Relaxed structures: Fm-3m KF(100) on P2/c InTaO4(110)

6 cells of KF(100) on 2 of InTaO4(110), with [001] along [001]; the film is strained by −2.0% and −5.0% in the plane and +1.4% along its normal. The learned potential PET-MAD placed the film on the substrate, for up to three pairs of terminations. DFT then relaxed up to 6 Å on each side of the interface, with the rest of the substrate held and the rest of the film rigid, and the same atoms of each slab alone.

The interface (42 F, 20 In, 42 K, 80 O and 20 Ta atoms), relaxed in r2SCAN+rVV10:
204
Lattice="5.1621 0 0 -0.2243 15.0749 0 0 0 50.4" pbc="T T F"
O 1.35 1.103 6.596
O 1.238 8.64 6.596
O 1.809 4.595 6.654
O 1.697 12.132 6.654
In 1.598 6.629 7.234
In 1.486 14.167 7.234
Ta 1.328 2.865 7.318
Ta 1.216 10.402 7.318
O 4.77 3.23 7.738
O 4.658 10.768 7.738
O 3.45 7.229 7.866
O 3.338 14.767 7.866
O 2.208 2.599 8.943
O 2.095 10.137 8.943
O 0.575 6.267 9.042
O 0.463 13.804 9.042
Ta 4.053 7.185 9.601
Ta 3.941 14.723 9.601
In 4.051 3.436 9.665
In 3.939 10.973 9.665
O 4.887 1.384 9.848
O 4.775 8.922 9.848
O 3.115 5.309 9.873
O 3.003 12.846 9.873
O 2.501 0.034 10.647
O 2.389 7.572 10.647
O 0.684 3.963 10.714
O 0.572 11.5 10.714
In 1.487 1.865 10.926
Ta 1.463 5.675 10.908
In 1.375 9.403 10.926
Ta 1.351 13.212 10.908
O 4.991 6.632 11.445
O 4.879 14.17 11.445
O 3.254 2.865 11.61
O 3.142 10.402 11.61
O 2.209 5.548 12.638
O 2.097 13.085 12.638
O 0.518 1.784 12.796
O 0.406 9.321 12.796
Ta 4.04 2.767 13.329
In 3.984 6.556 13.312
Ta 3.928 10.304 13.329
In 3.872 14.093 13.312
O 4.79 4.492 13.521
O 4.678 12.03 13.521
O 3.099 0.878 13.553
O 2.987 8.416 13.553
O 2.4 3.117 14.39
O 0.596 7.04 14.423
O 2.287 10.655 14.39
O 0.484 14.578 14.423
Ta 1.459 1.229 14.615
In 1.403 4.977 14.632
Ta 1.347 8.766 14.615
In 1.29 12.515 14.632
O 4.981 2.212 15.148
O 4.868 9.749 15.148
O 3.177 5.985 15.306
O 3.065 13.523 15.306
O 2.209 1.113 16.348
O 2.097 8.65 16.348
O 0.406 4.886 16.506
O 0.294 12.424 16.506
In 3.984 2.121 17.021
Ta 3.928 5.87 17.038
In 3.871 9.658 17.021
Ta 3.816 13.407 17.038
O 4.79 0.058 17.23
O 4.678 7.595 17.23
O 2.987 3.981 17.263
O 2.875 11.519 17.263
O 0.596 2.606 18.132
O 2.287 6.22 18.1
O 0.484 10.143 18.132
O 2.175 13.757 18.1
In 1.403 0.543 18.341
Ta 1.347 4.332 18.324
In 1.291 8.08 18.341
Ta 1.234 11.869 18.324
O 4.868 5.315 18.857
O 4.756 12.852 18.857
O 3.177 1.551 19.015
O 3.065 9.088 19.015
O 2.08 4.218 20.055
O 1.995 11.766 20.069
O 0.411 0.448 20.22
O 0.285 7.971 20.193
Ta 3.93 1.455 20.739
In 3.863 5.228 20.694
Ta 3.831 8.966 20.731
In 3.79 12.703 20.77
O 4.697 3.149 20.917
O 2.875 7.086 20.952
O 4.613 10.686 20.95
O 2.798 14.572 21.041
O 2.294 1.791 21.77
O 2.204 9.311 21.816
O 0.404 5.702 21.912
O 0.378 13.232 21.891
Ta 1.25 7.409 22.046
Ta 1.135 14.965 22.01
In 1.303 3.649 22.071
In 1.226 11.167 22.094
O 4.79 8.442 22.544
O 4.843 0.873 22.565
O 3.046 4.695 22.636
O 3.037 12.012 22.86
O 1.926 7.288 23.745
O 1.676 15.03 23.796
O 0.399 3.557 23.933
O 0.427 11.182 24.044
In 3.888 0.171 24.227
Ta 4.111 4.705 24.21
In 3.711 8.138 24.3
Ta 3.904 11.653 24.523
O 4.558 6.408 24.917
O 3.17 9.935 24.986
O 4.079 13.476 25.038
O 3.13 3.883 25.424
F 3.989 1.212 25.961
K 1.313 2.141 26.118
F 3.833 11.664 26.666
K 0.958 6.623 27.277
K 1.21 11.74 27.292
K 3.83 14.263 27.61
F 0.96 9.247 27.745
K 3.555 9.231 27.733
F 1.255 14.28 27.709
F 0.929 4.023 27.814
F 3.521 6.763 27.825
K 3.544 4.257 27.897
F 1.087 11.736 30.138
K 1.039 9.179 30.33
F 3.672 14.233 30.291
K 1.089 14.28 30.278
K 1.086 4.179 30.383
F 1.054 6.689 30.409
K 3.638 6.718 30.395
F 3.619 9.283 30.397
F 1.205 1.669 30.525
K 3.787 1.673 30.473
F 3.667 4.162 30.471
K 3.665 11.75 30.466
K 1.185 1.681 33.072
F 3.766 1.681 33.072
F 1.148 4.194 33.072
K 3.729 4.194 33.072
K 1.11 6.706 33.072
F 3.691 6.706 33.072
F 1.073 9.219 33.072
K 3.654 9.219 33.072
K 1.036 11.731 33.072
F 3.617 11.731 33.072
F 0.998 14.243 33.072
K 3.579 14.243 33.072
F 1.185 1.681 35.747
K 3.766 1.681 35.747
K 1.148 4.194 35.747
F 3.729 4.194 35.747
F 1.11 6.706 35.747
K 3.691 6.706 35.747
K 1.073 9.219 35.747
F 3.654 9.219 35.747
F 1.036 11.731 35.747
K 3.617 11.731 35.747
K 0.998 14.243 35.747
F 3.579 14.243 35.747
K 1.185 1.681 38.422
F 3.766 1.681 38.422
F 1.148 4.194 38.422
K 3.729 4.194 38.422
K 1.11 6.706 38.422
F 3.691 6.706 38.422
F 1.073 9.219 38.422
K 3.654 9.219 38.422
K 1.036 11.731 38.422
F 3.617 11.731 38.422
F 0.998 14.243 38.422
K 3.579 14.243 38.422
F 1.191 1.689 41.107
K 3.775 1.688 41.101
K 1.157 4.2 41.101
F 3.734 4.202 41.107
F 1.116 6.714 41.107
K 3.7 6.713 41.101
K 1.082 9.225 41.101
F 3.66 9.227 41.107
F 1.041 11.739 41.107
K 3.625 11.738 41.101
K 1.007 14.25 41.101
F 3.585 14.252 41.107
K 1.185 1.68 43.783
F 3.765 1.681 43.76
F 1.146 4.193 43.76
K 3.728 4.193 43.783
K 1.11 6.705 43.783
F 3.69 6.706 43.76
F 1.071 9.218 43.76
K 3.653 9.218 43.783
K 1.035 11.73 43.783
F 3.615 11.731 43.76
F 0.997 14.243 43.76
K 3.579 14.243 43.783

The strained slab of Fm-3m KF(100) alone (42 F and 42 K atoms), relaxed in r2SCAN+rVV10:
84
Lattice="5.1621 0 0 -0.2243 15.0749 0 0 0 30.24" pbc="T T F"
K 1.177 1.672 7.079
F 3.756 1.672 7.106
F 1.138 4.186 7.109
K 3.72 4.187 7.092
K 1.101 6.7 7.081
F 3.681 6.698 7.104
F 1.064 9.213 7.099
K 3.646 9.213 7.075
K 1.029 11.723 7.081
F 3.608 11.723 7.105
F 0.991 14.236 7.109
K 3.573 14.235 7.085
F 1.176 1.675 9.768
K 3.759 1.672 9.77
K 1.142 4.187 9.782
F 3.721 4.189 9.77
F 1.102 6.7 9.766
K 3.685 6.699 9.778
K 1.067 9.211 9.774
F 3.646 9.211 9.768
F 1.026 11.722 9.769
K 3.609 11.722 9.777
K 0.99 14.235 9.784
F 3.57 14.234 9.772
K 1.18 1.672 12.454
F 3.761 1.672 12.454
F 1.142 4.185 12.454
K 3.723 4.185 12.454
K 1.105 6.697 12.454
F 3.686 6.697 12.454
F 1.068 9.21 12.454
K 3.649 9.21 12.454
K 1.03 11.722 12.454
F 3.611 11.722 12.454
F 0.993 14.235 12.454
K 3.574 14.235 12.454
F 1.18 1.672 15.129
K 3.761 1.672 15.129
K 1.142 4.185 15.129
F 3.723 4.185 15.129
F 1.105 6.697 15.129
K 3.686 6.697 15.129
K 1.068 9.21 15.129
F 3.649 9.21 15.129
F 1.03 11.722 15.129
K 3.611 11.722 15.129
K 0.993 14.235 15.129
F 3.574 14.235 15.129
K 1.18 1.672 17.804
F 3.761 1.672 17.804
F 1.142 4.185 17.804
K 3.723 4.185 17.804
K 1.105 6.697 17.804
F 3.686 6.697 17.804
F 1.068 9.21 17.804
K 3.649 9.21 17.804
K 1.03 11.722 17.804
F 3.611 11.722 17.804
F 0.993 14.235 17.804
K 3.574 14.235 17.804
F 1.185 1.68 20.489
K 3.769 1.679 20.483
K 1.151 4.191 20.483
F 3.729 4.193 20.489
F 1.11 6.705 20.489
K 3.695 6.704 20.483
K 1.076 9.216 20.483
F 3.654 9.218 20.489
F 1.036 11.73 20.489
K 3.62 11.729 20.483
K 1.002 14.241 20.483
F 3.579 14.243 20.489
F 3.759 1.672 23.142
F 1.141 4.184 23.142
F 3.684 6.697 23.142
F 1.066 9.209 23.142
F 3.61 11.722 23.142
F 0.991 14.234 23.142
K 1.179 1.672 23.165
K 3.723 4.184 23.165
K 1.104 6.697 23.165
K 3.648 9.209 23.165
K 1.03 11.722 23.165
K 3.573 14.234 23.165
